Relaxed structures from a DFT study of interstitial H near the interface of amorphous SiO2 on amorphous InGaZnO4

They can include metastable forms and reference structures, such as a clean host or a free molecule. Learned potentials proposed many of the starting structures, and made any amorphous part.

A periodic cell (Ga40HIn40O300Si70Zn40, net moment 1 μB), relaxed in HSE06:
491
Lattice="11 11 0 -11 11 0 0 0 26.3236" pbc="T T T"
O -4.129 4.554 -0.002
Si -1.683 10.083 0.088
Si 9.31 10.072 0.093
O -3.372 9.969 0.174
O 7.618 9.959 0.171
O 9.747 11.546 0.401
O -1.242 11.555 0.401
O -4.284 12.899 0.407
O 6.708 12.896 0.413
O 1.553 7.491 0.516
Zn 0.416 16.83 0.546
O 1.555 18.507 0.517
Zn 0.432 5.802 0.592
Zn -2.158 13.155 0.585
Zn 8.843 13.152 0.588
O -6.357 14.756 0.557
O 4.644 14.768 0.56
O 2.169 2.505 0.719
Ga -4.72 11.16 0.717
Ga 6.273 11.153 0.716
O 2.18 13.487 0.711
O 2.141 10.446 0.8
O -8.833 10.464 0.812
In -5.601 5.808 0.922
In 5.381 5.796 0.909
O -1.474 6.054 0.989
O -1.488 17.07 0.966
O -4.349 7.464 1.114
O 6.624 7.461 1.111
O -0.999 9.049 1.161
O -1.011 20.043 1.174
In -2.379 7.609 1.87
Ga 0.933 8.712 1.915
Zn 3.004 14.865 1.942
In -2.409 18.607 1.858
Ga 0.936 19.704 1.931
Zn 2.991 3.873 1.981
O 1.015 15.731 2.112
O -1.954 3.223 2.178
O 1.044 4.73 2.191
In -9.088 12.006 2.197
In 1.892 11.991 2.183
O -1.965 14.233 2.171
O -4.953 10.778 2.476
O 6.051 10.767 2.476
O 4.316 5.403 2.673
Zn -6.383 9.388 2.742
Zn 4.619 9.376 2.739
O 4.321 16.408 2.677
O -8.265 8.463 2.849
O 2.723 8.46 2.842
Ga -0.32 14.608 2.842
Ga -0.315 3.602 2.864
O -0.025 7.482 3.087
O -10.244 10.244 3.115
O 0.751 10.247 3.116
O 0.009 18.461 3.099
O -5.014 13.832 3.194
O 5.983 13.826 3.198
O 0.43 1.992 3.296
O 3.511 10.933 3.345
O 0.416 12.991 3.268
O -7.489 10.938 3.36
O -7.886 13.531 3.442
O 3.124 13.504 3.428
Zn -3.148 13.495 3.464
Zn 7.851 13.495 3.467
O 8.171 8.543 3.647
O -2.831 8.556 3.648
Zn 3.663 6.986 3.757
Ga -5.452 15.505 3.799
Ga 5.548 15.501 3.803
Zn 3.679 17.995 3.765
O -3.991 5.605 3.929
Zn 0.8 5.9 3.904
Zn -3.588 10.305 3.854
Zn 7.422 10.294 3.853
O -3.988 16.605 3.921
Zn 0.846 16.868 3.884
In -5.966 12.199 4.024
In 5.044 12.179 4.026
H 2.071 15.105 3.994
Ga 2.239 9.849 4.157
Ga -8.761 9.85 4.167
O -2.449 11.847 4.24
O 8.549 11.843 4.239
O -5.85 8.218 4.282
O 5.14 8.205 4.279
O -0.644 4.518 4.497
O -0.64 15.514 4.489
In -0.367 0.614 4.647
In -0.365 11.628 4.646
In -1.045 8.17 4.771
In -1.036 19.142 4.767
O 2.415 6.135 4.942
Zn -4.153 7.398 4.855
Zn 6.844 7.393 4.854
O 2.433 17.177 4.981
Ga -8.449 13.198 5.176
Ga 2.56 13.209 5.19
O -4.831 10.891 5.271
O 6.172 10.873 5.269
In -2.588 4.945 5.379
O -9.273 11.557 5.396
O 1.729 11.571 5.391
In -2.584 15.942 5.37
O -6.244 15.574 5.461
O 4.753 15.565 5.463
O -3.705 14.172 5.595
O 7.299 14.169 5.593
O -8.377 9.02 5.724
O 2.622 9.019 5.713
O -0.455 9.848 5.71
O -0.471 20.833 5.703
O -2.407 6.958 5.817
O -2.411 17.952 5.817
O -6.755 12.873 5.905
O 4.251 12.867 5.901
Zn -5.932 9.318 5.99
Zn 5.063 9.308 5.988
O 0.189 7.022 6.104
O 0.189 18.017 6.123
O -0.893 1.86 6.302
O 1.863 3.559 6.256
Zn -0.13 3.654 6.332
Ga 3.146 4.976 6.294
O -0.891 12.868 6.303
O 1.879 14.543 6.342
Zn -0.13 14.661 6.332
Ga 3.159 15.982 6.318
In -3.071 12.26 6.359
In 7.934 12.257 6.359
Ga 1.891 7.53 6.524
Ga 1.893 18.529 6.535
Ga -5.353 14.531 6.748
Ga 5.656 14.531 6.753
O -4.763 7.956 6.977
O 6.237 7.954 6.974
O -1.545 4.793 7.283
In -9.001 10.488 7.259
In 1.997 10.491 7.252
O -1.551 15.79 7.283
O 2.994 6.381 7.452
Ga -0.981 6.63 7.51
O -2.823 10.522 7.454
O 8.176 10.524 7.463
O 2.994 17.38 7.476
Ga -0.982 17.625 7.521
Zn -0.958 9.832 7.589
O -6.751 10.155 7.571
O 4.247 10.153 7.567
O -4.876 12.844 7.605
O 6.13 12.839 7.6
Zn -0.959 20.824 7.584
O -4.399 4.921 7.677
Ga -6.501 11.977 7.65
Ga 4.503 11.974 7.654
O -4.414 15.914 7.688
Ga -3.468 8.86 7.901
Ga 7.53 8.859 7.9
O -7.013 14.891 7.902
O 4.011 14.888 7.908
O 1.59 8.625 8.184
O -8.262 12.263 8.177
O 2.742 12.26 8.178
O 1.591 19.625 8.196
Zn -0.64 1.656 8.337
O -1.778 8.13 8.254
Zn -0.642 12.66 8.34
O -1.782 19.128 8.258
Zn -5.29 6.634 8.408
Zn 5.706 6.633 8.402
O -10.691 10.98 8.443
O 0.312 10.983 8.445
O -2.52 13.232 8.443
O 8.485 13.236 8.444
Ga 2.383 14.022 8.441
Ga 2.39 3.021 8.464
Ga -3.031 4.035 8.604
Ga -3.035 15.033 8.602
O 0.558 3.257 8.742
O 0.368 6.165 8.787
O 0.55 14.247 8.765
O 0.364 17.161 8.8
In 2.295 6.974 9.405
Ga -4.199 12.493 9.401
Ga 6.807 12.492 9.397
In 2.293 17.972 9.419
O -6.644 7.644 9.514
O 4.355 7.644 9.506
O -4.15 9.132 9.605
O 6.847 9.129 9.605
Ga -0.213 4.683 9.662
In -6.25 9.625 9.716
In 4.75 9.625 9.714
O -5.976 11.72 9.678
O 5.028 11.72 9.672
Ga -0.217 15.676 9.673
Zn -6.176 15.089 9.827
Zn 4.821 15.082 9.83
O -2.047 4.892 9.928
O -4.38 14.31 9.932
O 6.622 14.311 9.927
O -2.052 15.89 9.929
Zn 0.919 9.646 9.988
Zn 0.919 20.645 9.991
O 3.108 14.02 10.244
O -7.884 14.018 10.256
O -4.694 6.145 10.437
O -4.698 17.142 10.437
O 3.498 5.561 10.571
O 3.501 16.559 10.579
O 2.858 10.127 10.745
O -8.141 10.126 10.751
O -3.338 11.73 10.832
O 7.664 11.73 10.83
In -2.656 9.705 10.905
In 8.345 9.703 10.901
O -0.696 10.353 10.856
O 10.305 10.352 10.857
In -7.841 12.122 11.012
In 3.15 12.125 11
O 1.391 7.997 11.097
O 1.39 18.997 11.105
Ga -3.058 5.838 11.221
Ga -3.061 16.836 11.221
O 0.538 4.969 11.327
Ga -6.211 6.735 11.323
Ga 4.785 6.736 11.32
O 0.536 15.969 11.336
O -1.222 2.502 11.447
Zn 2.374 4.285 11.529
O -1.226 13.504 11.451
Zn 2.371 15.28 11.527
O -2.007 7.265 11.681
O -2.009 18.262 11.681
In -3.254 13.655 11.815
In 7.75 13.656 11.81
Ga -0.405 0.893 11.861
Ga -0.408 11.894 11.861
O 1.293 1.582 12
O 1.29 12.583 11.999
O -6.246 8.485 12.072
O 4.751 8.485 12.068
In 0.137 6.903 12.353
O -5.267 13.497 12.359
O 5.736 13.5 12.354
In 0.136 17.901 12.358
Zn -0.425 3.834 12.624
O -3.388 4.629 12.574
Zn -0.426 14.834 12.63
O -3.392 15.629 12.576
In -8.297 8.909 12.736
In 2.702 8.912 12.732
O -3.423 9.485 12.815
O 7.575 9.484 12.81
O 4.578 5.708 13.076
O -7.377 12.136 13.078
O 3.623 12.138 13.066
O 4.582 16.709 13.079
O 2.203 6.856 13.389
O -1.06 11.036 13.425
O 9.94 11.036 13.424
O 2.204 17.854 13.391
O 2.47 4.169 13.461
Zn -2.483 7.901 13.533
Ga -5.239 9.195 13.534
Ga 5.761 9.196 13.531
Si 5.133 12.541 13.542
O 2.473 15.167 13.459
Zn -2.485 18.9 13.532
Si -5.866 12.541 13.551
O -0.745 5.492 13.659
O -0.59 8.378 13.705
O -5.059 11.132 13.676
O 5.939 11.132 13.669
O -0.748 16.492 13.664
O -0.592 19.378 13.706
O -9.623 10.119 13.766
O 1.378 10.12 13.764
Zn -3.08 11.197 13.765
Zn 7.919 11.198 13.755
Si 3.131 5.62 13.899
In -5.026 15.228 13.894
In 5.978 15.226 13.892
Si 3.134 16.618 13.899
In 1.924 2.062 14.004
O -2.756 13.093 14.013
In 1.926 13.061 14.001
O 8.243 13.092 14.008
O -0.125 2.681 14.154
Si -0.154 9.867 14.156
O -0.124 13.681 14.158
Si -0.156 20.866 14.156
O -4.321 7.777 14.418
O 6.679 7.778 14.418
O -6.905 9.218 14.523
O 4.095 9.218 14.521
O -5.863 13.547 14.785
O 5.135 13.546 14.778
Si -1.518 2.539 14.978
Si -1.517 13.54 14.982
Si -1.229 5.444 15.198
Si -1.23 16.445 15.203
O -2.329 6.636 15.421
O -2.33 17.636 15.425
O -1.896 4.016 15.539
O -4.631 5.314 15.519
O 3.43 5.637 15.487
O -1.895 15.017 15.545
O -4.634 16.317 15.52
O 3.43 16.635 15.487
Si -3.974 6.734 15.628
Si -3.975 17.736 15.629
O -0.631 10.014 15.715
O -0.634 21.014 15.715
O -8.881 12.995 15.975
O 2.124 12.996 15.971
O 0.046 5.677 16.143
Si -6.929 9.688 16.087
Si 4.072 9.69 16.085
O 0.046 16.681 16.146
O -1.267 1.537 16.216
O -1.265 12.537 16.219
O -5.61 10.597 16.291
O 5.39 10.6 16.288
O -8.241 10.505 16.521
O 2.759 10.506 16.518
O -3.096 10.772 16.481
O 7.903 10.773 16.485
Si -1.488 11.001 16.659
Si 9.51 11.001 16.66
Si 3.603 5.12 17.016
Si 3.603 16.118 17.015
O -4.325 7.395 17.055
O 6.675 7.397 17.056
O -6.755 8.452 17.095
O 4.247 8.456 17.096
Si -8.519 11.99 17.146
Si 2.482 11.991 17.143
O -6.602 14.74 17.077
O 4.399 14.738 17.075
Si -4.482 11.189 17.256
Si 6.517 11.19 17.257
O -4.683 12.785 17.411
O 6.316 12.786 17.414
O 2.105 4.964 17.634
Si 0.586 5.51 17.64
O 2.106 15.963 17.635
Si 0.589 16.512 17.642
Si -5.719 7.495 17.874
Si 5.281 7.497 17.875
Si -6.036 13.524 17.946
Si 4.963 13.525 17.948
O 4.469 6.113 17.962
O -7.206 12.414 18.012
O 3.793 12.414 18.014
O 4.47 17.111 17.962
O -1.065 10.755 18.187
O 9.936 10.755 18.186
O -9.719 11.916 18.225
O 1.279 11.918 18.218
O 0.555 6.996 18.288
O 0.562 17.997 18.292
O -0.394 4.54 18.493
O -0.393 15.543 18.495
O -4.528 10.534 18.734
O 6.467 10.535 18.735
Si -0.067 11.702 19.048
Si -0.068 0.7 19.05
O -0.907 2.062 19.283
O -5.254 8.076 19.321
O 5.747 8.077 19.323
O -0.904 13.065 19.285
O -5.651 14.082 19.423
O 5.344 14.086 19.425
O 2.59 8.109 19.6
O 2.595 19.113 19.604
Si 1.149 7.381 19.723
Si 1.155 18.383 19.727
Si -0.652 3.571 19.758
Si -0.654 14.574 19.759
Si -5.13 9.6 19.897
Si 5.868 9.601 19.898
O -6.655 9.957 20.327
O 4.342 9.953 20.327
O 3.116 3.995 20.445
O 0.164 8.393 20.505
O -10.722 11.027 20.467
O 0.284 11.027 20.462
O 3.114 14.987 20.465
O 0.168 19.393 20.509
O 1.348 6.027 20.567
O 1.358 17.029 20.57
O 0.651 3.518 20.697
O -1.889 4.097 20.684
O 0.645 14.526 20.704
Si -6.304 14.835 20.673
Si 4.697 14.838 20.678
O -1.898 15.098 20.678
O 5.255 5.345 20.87
Si -7.669 8.827 20.863
Si 3.328 8.821 20.859
O 5.248 16.352 20.869
Si 1.774 4.574 21.096
Si 1.772 15.577 21.106
O -4.272 9.77 21.244
O 6.725 9.779 21.246
Si 0.612 9.72 21.332
Si 0.612 20.721 21.336
O -6.951 7.66 21.741
O 4.043 7.65 21.735
O -8.816 9.584 21.711
O 2.182 9.578 21.709
O -6.044 13.992 22.025
O 4.972 14 22.03
Si -5.993 6.403 22.07
Si 5.007 6.399 22.066
Si -2.177 3.962 22.269
Si -2.191 14.958 22.261
O -4.527 6.948 22.421
O 6.47 6.957 22.409
O -3.47 14.024 22.523
O 7.545 14.027 22.535
O 1.919 4.725 22.689
O -0.169 9.809 22.72
O 1.91 15.734 22.701
O -0.169 20.805 22.725
O -2.106 8.036 22.836
Si -4.238 10.357 22.768
Si 6.76 10.36 22.772
O -2.103 19.03 22.834
O -4.922 11.818 22.869
O 6.086 11.826 22.88
O -0.847 3.426 23.007
O -2.461 5.41 22.991
Si -4.895 13.415 22.992
Si 6.117 13.423 23
O -0.862 14.416 22.997
O -2.475 16.405 22.988
O -2.658 10.602 23.078
O 8.34 10.594 23.087
Si -3.147 6.874 23.209
Si -3.154 17.874 23.202
O 4.366 5.569 23.329
O 4.362 16.571 23.33
Si -1.567 9.468 23.4
Si 9.434 9.46 23.406
O -4.886 9.351 23.827
O 6.099 9.356 23.825
Si 2.917 5.068 23.893
Si 2.916 16.069 23.9
O -5.222 13.871 24.514
O 5.786 13.883 24.521
Si -0.439 3.455 24.576
Si -0.447 14.46 24.564
O 2.355 6.353 24.719
O 2.366 17.35 24.741
O 0.73 2.374 24.83
O 2.962 3.708 24.787
O -3.419 6.909 24.816
O 0.726 13.384 24.825
O 2.965 14.701 24.784
O -3.432 17.912 24.808
O -1.315 9.413 24.984
O -1.316 20.4 24.991
O -8.163 9.096 25.071
O 2.828 9.088 25.064
O -8.019 11.936 25.097
O 2.966 11.923 25.087
O -0.134 15.96 25.137
O -0.119 4.946 25.171
O -1.87 3.188 25.329
O -1.871 14.19 25.326
Si 2.243 2.377 25.425
Si 2.24 13.37 25.415
In -2.305 5.272 25.642
In 6.175 8.449 25.616
In -4.808 8.455 25.623
In -2.317 16.273 25.626
Si 2.746 7.582 25.7
Si 2.757 18.592 25.71
Si -7.828 10.495 25.873
Si 3.158 10.485 25.867
Si -5.056 14.211 26.084
Si 5.948 14.215 26.092
O -6.692 7.291 26.189
O 4.297 7.281 26.175
O -6.221 10.324 26.313
O 4.762 10.321 26.32
O -4.138 15.556 26.302

A periodic cell (Ga40HIn40O300Si70Zn40, charge -1), relaxed in HSE06:
491
Lattice="11 11 0 -11 11 0 0 0 26.3236" pbc="T T T"
O -4.122 4.538 -0.001
Si -1.691 10.047 0.081
Si 9.328 10.052 0.098
O -3.382 9.95 0.153
O 7.639 9.943 0.154
O -1.246 11.521 0.377
O 9.759 11.527 0.415
O -4.278 12.883 0.398
O 6.712 12.882 0.397
O 1.551 7.468 0.493
O -6.345 14.75 0.547
O 4.64 14.759 0.52
O 1.563 18.464 0.529
Zn 0.44 5.77 0.587
Zn -2.129 13.133 0.597
Zn 8.849 13.133 0.594
O 2.135 13.458 0.62
Zn 0.453 16.762 0.597
O 2.185 2.48 0.711
O 2.196 10.402 0.739
Ga -4.72 11.144 0.708
Ga 6.289 11.135 0.694
O -8.841 10.438 0.805
In -5.595 5.787 0.941
In 5.405 5.781 0.925
O -1.466 6.023 0.982
O -1.453 17.04 0.978
O -4.333 7.433 1.111
O 6.657 7.44 1.12
O -1.017 9.011 1.152
O -0.997 20.014 1.173
In -2.369 7.57 1.888
Ga 0.93 8.64 1.925
Zn 3.029 14.788 1.883
In -2.373 18.571 1.891
Ga 0.936 19.67 1.942
Zn 3.005 3.856 1.981
In 1.911 11.922 2.094
O -1.939 3.203 2.178
O 1.057 4.709 2.188
In -9.092 11.984 2.188
O -1.946 14.232 2.169
O 1.081 15.69 2.187
O 6.07 10.735 2.445
O -4.948 10.769 2.465
O 4.336 5.378 2.679
Zn 4.653 9.312 2.75
Zn -6.378 9.368 2.738
O 4.319 16.373 2.679
O 2.696 8.376 2.841
Ga -0.305 3.587 2.868
O -8.287 8.43 2.859
Ga -0.286 14.565 2.853
O -0.068 7.429 3.078
O 0.758 10.186 3.064
O 0.383 12.895 3.138
O -0.003 18.43 3.112
O 0.752 21.226 3.113
O 3.22 13.323 3.178
O -5 13.828 3.196
O 6.012 13.826 3.193
O 0.445 1.979 3.304
O 3.546 10.812 3.334
O -7.49 10.918 3.332
O -7.878 13.512 3.435
Zn -3.134 13.497 3.463
Zn 7.869 13.497 3.49
O -2.837 8.556 3.646
O 8.196 8.538 3.661
Zn 3.664 6.95 3.772
Zn 7.429 10.287 3.841
Ga -5.427 15.498 3.814
Ga 5.554 15.486 3.813
Zn 3.665 17.952 3.774
O -3.992 5.608 3.935
Zn 0.796 5.88 3.921
Zn -3.587 10.309 3.861
O -3.959 16.591 3.93
Zn 0.855 16.845 3.921
In -5.975 12.196 4.006
In 5.023 12.161 3.96
Ga 2.233 9.809 4.137
O -5.865 8.191 4.246
Ga -8.758 9.839 4.161
O 8.568 11.827 4.236
O 5.152 8.164 4.285
O -2.45 11.855 4.263
O -0.644 4.505 4.498
O -0.626 15.493 4.489
In -0.355 11.639 4.633
In -0.358 0.593 4.65
Zn -4.158 7.407 4.846
In -1.046 8.171 4.766
In -1.013 19.122 4.799
O 2.412 6.1 4.949
Zn 6.862 7.381 4.87
Ga 2.504 13.192 4.928
H 1.615 14.446 4.891
O 2.44 17.12 5.019
O -4.863 10.88 5.243
O 6.167 10.883 5.235
Ga -8.453 13.189 5.171
O 1.727 11.524 5.304
In -2.591 4.958 5.397
O -9.258 11.537 5.389
In -2.551 15.933 5.391
O 4.742 15.541 5.464
O -6.236 15.57 5.468
O -3.695 14.179 5.608
O 7.329 14.17 5.577
O -8.327 9.015 5.71
O 2.631 9 5.705
O -0.471 9.857 5.689
O -0.402 20.809 5.714
O -2.4 6.968 5.821
O 4.125 12.867 5.801
O -2.395 17.945 5.826
O -6.761 12.864 5.893
Zn -5.968 9.339 5.95
Zn 5.055 9.334 5.969
O 0.195 7.035 6.104
O 0.238 18.005 6.163
O -0.874 1.838 6.303
O 1.862 3.544 6.26
Zn -0.133 3.639 6.33
Ga 3.148 4.964 6.305
In 7.927 12.246 6.344
O -0.848 12.9 6.307
Zn -0.038 14.686 6.333
In -3.041 12.282 6.381
Ga 3.188 15.955 6.424
Ga 1.898 7.535 6.537
Ga 1.98 18.496 6.511
Ga -5.339 14.542 6.758
Ga 5.704 14.581 6.773
O -4.787 7.988 6.907
O 6.229 7.966 6.965
O 1.724 15.041 7.044
In 1.981 10.525 7.212
O -1.519 4.794 7.284
In -8.996 10.468 7.256
O -1.541 15.789 7.315
O -2.852 10.504 7.424
O 8.209 10.491 7.406
O 3.299 17.507 7.448
O 2.997 6.375 7.459
Ga -0.981 6.638 7.505
O 4.221 10.228 7.52
O 6.106 12.826 7.534
O -4.34 4.989 7.618
Zn -0.99 9.829 7.564
O -6.754 10.162 7.578
Ga -6.513 11.985 7.634
Ga 4.417 12.078 7.568
O -4.889 12.85 7.601
Ga -0.92 17.601 7.571
Zn -0.935 20.796 7.584
O -4.415 15.928 7.699
Ga -3.495 8.832 7.895
Ga 7.549 8.844 7.88
O -7.018 14.886 7.902
O 4.157 14.869 7.943
Zn -5.638 6.657 8.114
O -1.794 8.129 8.249
O 1.613 8.643 8.176
O -8.273 12.262 8.17
O 2.685 12.32 8.176
O 1.607 19.586 8.165
Zn -0.65 1.64 8.332
O -1.765 19.107 8.265
Zn 5.7 6.655 8.404
O 0.292 10.96 8.41
Zn -0.638 12.667 8.367
O -2.541 13.233 8.434
O 8.47 13.236 8.401
Ga 2.378 3.017 8.461
O -10.68 10.959 8.457
Ga 2.304 14.085 8.535
Ga -3.026 4.056 8.589
Ga -3.019 15.052 8.602
O 0.547 3.25 8.748
O 0.367 6.178 8.789
O 0.393 17.121 8.862
O 0.476 14.072 9.141
In 2.288 6.997 9.405
Ga -4.216 12.52 9.4
Ga 6.765 12.502 9.353
In 2.29 17.998 9.426
O -6.633 7.676 9.547
O 4.346 7.682 9.504
O 6.833 9.15 9.566
O -4.152 9.153 9.598
In 4.722 9.676 9.63
Ga -0.219 4.69 9.653
In -6.243 9.653 9.724
O -5.988 11.744 9.687
O 4.995 11.759 9.652
Ga -0.229 15.638 9.747
Zn -6.187 15.109 9.821
Zn 4.869 15.164 9.839
O -2.05 4.894 9.929
O -4.391 14.332 9.934
O 6.647 14.309 9.897
Zn 0.918 9.681 9.965
O -2.067 15.905 9.953
Zn 0.915 20.676 10.018
O -7.896 14.035 10.256
O 3.141 14.08 10.272
O -4.711 17.17 10.434
O -4.762 6.017 10.515
O 3.493 5.585 10.569
O 3.436 16.621 10.599
O 2.848 10.157 10.73
O -8.147 10.146 10.753
O -0.701 10.397 10.844
O 7.639 11.736 10.782
O -3.356 11.761 10.834
In 8.318 9.72 10.88
In -2.661 9.75 10.883
O 10.282 10.366 10.864
In -7.84 12.14 11.018
In 3.15 12.162 10.981
O 1.373 8.021 11.092
O 1.371 19.034 11.118
Ga -3.089 5.818 11.225
Ga -3.079 16.859 11.227
O 0.523 4.975 11.326
Ga -6.224 6.756 11.323
Ga 4.775 6.767 11.314
O -1.231 2.497 11.447
O 0.514 16.005 11.407
Zn 2.361 4.308 11.524
O -1.263 13.532 11.525
Zn 2.352 15.31 11.546
O -2.029 7.245 11.68
O -2.027 18.288 11.68
In 7.737 13.646 11.774
In -3.282 13.687 11.822
Ga -0.412 0.897 11.873
Ga -0.411 11.931 11.861
O 1.288 1.581 12.005
O 1.288 12.604 12.013
O -6.253 8.505 12.084
O 4.733 8.494 12.085
In 0.119 6.913 12.34
O 5.733 13.503 12.342
O -5.288 13.513 12.367
In 0.124 17.92 12.373
Zn -0.466 3.849 12.62
O -3.346 4.599 12.595
O -3.427 15.66 12.586
In -8.303 8.919 12.738
In 2.689 8.932 12.71
Zn -0.448 14.862 12.682
O -3.433 9.509 12.792
O 7.555 9.507 12.796
O 4.564 5.727 13.079
O -7.385 12.147 13.09
O 3.617 12.152 13.059
O 4.566 16.718 13.094
O 2.187 6.87 13.383
O 9.935 11.043 13.439
O -1.062 11.054 13.423
O 2.192 17.872 13.41
O 2.463 4.183 13.457
Zn -2.497 7.918 13.506
Ga -5.241 9.216 13.534
Ga 5.747 9.21 13.533
Si 5.125 12.555 13.536
O 2.458 15.185 13.482
Zn -2.499 18.926 13.521
Si -5.876 12.556 13.562
O -0.738 5.503 13.666
O -0.607 8.394 13.69
O 5.927 11.145 13.683
O -5.063 11.151 13.689
Zn -3.078 11.221 13.739
O -0.803 16.526 13.687
O -0.611 19.387 13.724
O -9.629 10.119 13.776
O 1.373 10.124 13.765
Zn 7.908 11.207 13.754
Si 3.116 5.638 13.895
In 5.982 15.239 13.872
In -5.049 15.253 13.905
Si 3.123 16.634 13.913
In 1.912 2.084 14.001
O -2.773 13.107 14.045
In 1.923 13.081 14.001
O 8.235 13.091 14.015
Si -0.162 9.879 14.148
O -0.138 2.691 14.151
O -0.131 13.7 14.198
Si -0.161 20.873 14.168
O -4.31 7.805 14.42
O 6.695 7.803 14.426
O -6.905 9.23 14.531
O 4.088 9.222 14.53
O -5.874 13.566 14.794
O 5.13 13.566 14.766
Si -1.528 2.544 14.979
Si -1.531 13.552 15.009
Si -1.233 5.452 15.2
Si -1.251 16.459 15.233
O -2.329 6.643 15.429
O -1.899 4.023 15.543
O -4.64 5.334 15.502
O 3.415 5.646 15.486
O -4.653 16.348 15.528
O 3.418 16.658 15.504
O -2.336 17.652 15.495
Si -3.973 6.748 15.621
O -1.912 15.028 15.577
Si -3.979 17.761 15.645
O -0.635 10.023 15.71
O -0.629 21.023 15.73
O -8.885 13.004 15.973
O 2.128 13.016 15.973
O 0.042 5.684 16.148
Si -6.93 9.695 16.093
Si 4.061 9.697 16.089
O 0.053 16.672 16.145
O -1.273 1.545 16.222
O -1.276 12.543 16.242
O -5.61 10.6 16.305
O 5.387 10.594 16.3
O -8.241 10.513 16.529
O 2.751 10.522 16.515
O -3.095 10.765 16.503
O 7.902 10.77 16.499
Si -1.488 11.001 16.666
Si 9.509 11.01 16.666
Si 3.598 5.126 17.012
Si 3.604 16.126 17.021
O -4.328 7.403 17.052
O 6.648 7.431 17.063
O -6.761 8.457 17.101
O 4.213 8.469 17.113
Si -8.52 12.001 17.144
Si 2.481 12.007 17.141
O 4.404 14.747 17.073
O -6.595 14.753 17.077
Si -4.479 11.193 17.264
Si 6.514 11.189 17.262
O -4.68 12.791 17.408
O 6.318 12.787 17.406
O 2.103 4.955 17.633
Si 0.588 5.512 17.639
O 2.11 15.962 17.65
Si 0.592 16.509 17.64
Si -5.719 7.5 17.873
Si 5.255 7.512 17.881
Si -6.031 13.533 17.94
Si 4.967 13.529 17.939
O 4.454 6.123 17.965
O -7.207 12.428 18.009
O 3.795 12.422 18.011
O 4.473 17.115 17.971
O -1.05 10.747 18.19
O 9.936 10.761 18.194
O -9.718 11.928 18.226
O 1.283 11.936 18.222
O 0.573 6.997 18.291
O 0.559 18 18.281
O -0.393 4.545 18.496
O -0.393 15.54 18.491
O -4.53 10.55 18.748
O 6.457 10.543 18.745
Si -0.064 0.704 19.053
Si -0.06 11.701 19.05
O -0.904 2.065 19.29
O -5.249 8.083 19.319
O 5.727 8.083 19.332
O -0.905 13.058 19.291
O -5.641 14.085 19.419
O 5.353 14.084 19.417
O 2.604 8.109 19.616
O 2.597 19.117 19.594
Si 1.163 7.38 19.728
Si 1.158 18.385 19.713
Si -0.646 3.574 19.758
Si -0.653 14.571 19.754
Si -5.128 9.603 19.9
Si 5.868 9.604 19.909
O -6.654 9.958 20.329
O 3.126 3.996 20.439
O 4.349 9.957 20.364
O 0.173 8.392 20.504
O -10.711 11.026 20.466
O 0.301 11.024 20.463
O 3.121 14.979 20.467
O 1.366 17.027 20.546
O 0.172 19.392 20.501
O 1.358 6.026 20.573
O 0.661 3.518 20.693
O -1.88 4.101 20.685
O 0.649 14.527 20.695
Si -6.294 14.831 20.671
Si 4.705 14.829 20.673
O -1.898 15.099 20.668
O 5.267 5.34 20.872
Si -7.665 8.821 20.856
Si 3.337 8.815 20.881
O 5.259 16.342 20.859
Si 1.785 4.572 21.095
Si 1.776 15.578 21.094
O 6.747 9.769 21.244
Si 0.618 9.717 21.335
O -4.273 9.764 21.25
Si 0.619 20.717 21.332
O -6.945 7.649 21.727
O -8.811 9.573 21.709
O 2.184 9.567 21.727
O 4.051 7.639 21.751
O -6.041 13.979 22.019
O 4.985 13.981 22.017
Si -5.987 6.393 22.059
Si 5.019 6.388 22.075
Si -2.17 3.946 22.266
Si -2.191 14.956 22.25
O -4.521 6.937 22.412
O 6.481 6.944 22.422
O -3.47 14.019 22.506
O 7.557 13.999 22.515
O 1.933 4.712 22.687
O -0.174 9.803 22.716
O 1.902 15.757 22.685
O -0.159 20.798 22.721
O -2.102 8.015 22.821
Si -4.242 10.344 22.777
Si 6.778 10.342 22.774
O -2.093 19.023 22.841
O -4.917 11.81 22.877
O 6.093 11.805 22.881
O -0.841 3.406 23.003
O -2.463 5.388 22.993
Si -4.89 13.408 22.989
Si 6.129 13.403 22.989
O -0.864 14.414 22.983
O -2.464 16.399 22.981
O -2.661 10.582 23.085
O 8.356 10.588 23.09
Si -3.144 6.857 23.204
Si -3.141 17.864 23.213
O 4.382 5.544 23.33
O 4.366 16.558 23.313
Si -1.568 9.446 23.397
Si 9.448 9.453 23.411
O -4.894 9.335 23.828
O 6.133 9.323 23.819
Si 2.935 5.034 23.894
Si 2.923 16.047 23.884
O -5.207 13.873 24.509
O 5.806 13.877 24.504
Si -0.438 14.423 24.547
Si -0.435 3.432 24.575
O 2.381 6.308 24.735
O 0.733 13.33 24.727
O 2.979 14.651 24.714
O 0.734 2.35 24.826
O 2.977 3.664 24.767
O -3.415 6.893 24.809
O 2.384 17.309 24.758
O -3.406 17.89 24.82
O 2.864 9.04 25.02
O -1.317 9.373 24.978
O 2.986 11.883 25.016
O -1.286 20.394 24.991
O -8.165 9.059 25.076
O -8.022 11.899 25.086
O -0.111 4.922 25.162
O -0.103 15.903 25.164
O -1.865 3.164 25.326
Si 2.239 13.324 25.339
O -1.86 14.154 25.317
Si 2.25 2.344 25.418
In -2.303 5.253 25.638
In -4.805 8.431 25.628
In 6.199 8.431 25.625
In -2.287 16.244 25.643
Si 2.764 7.554 25.699
Si 2.763 18.557 25.724
Si 3.198 10.451 25.804
Si -7.831 10.463 25.871
Si -5.041 14.201 26.083
Si 5.955 14.203 26.078
O -6.683 7.27 26.2
O 4.313 7.263 26.192
O 4.804 10.301 26.25
O -6.225 10.3 26.311
O -4.116 15.539 26.309
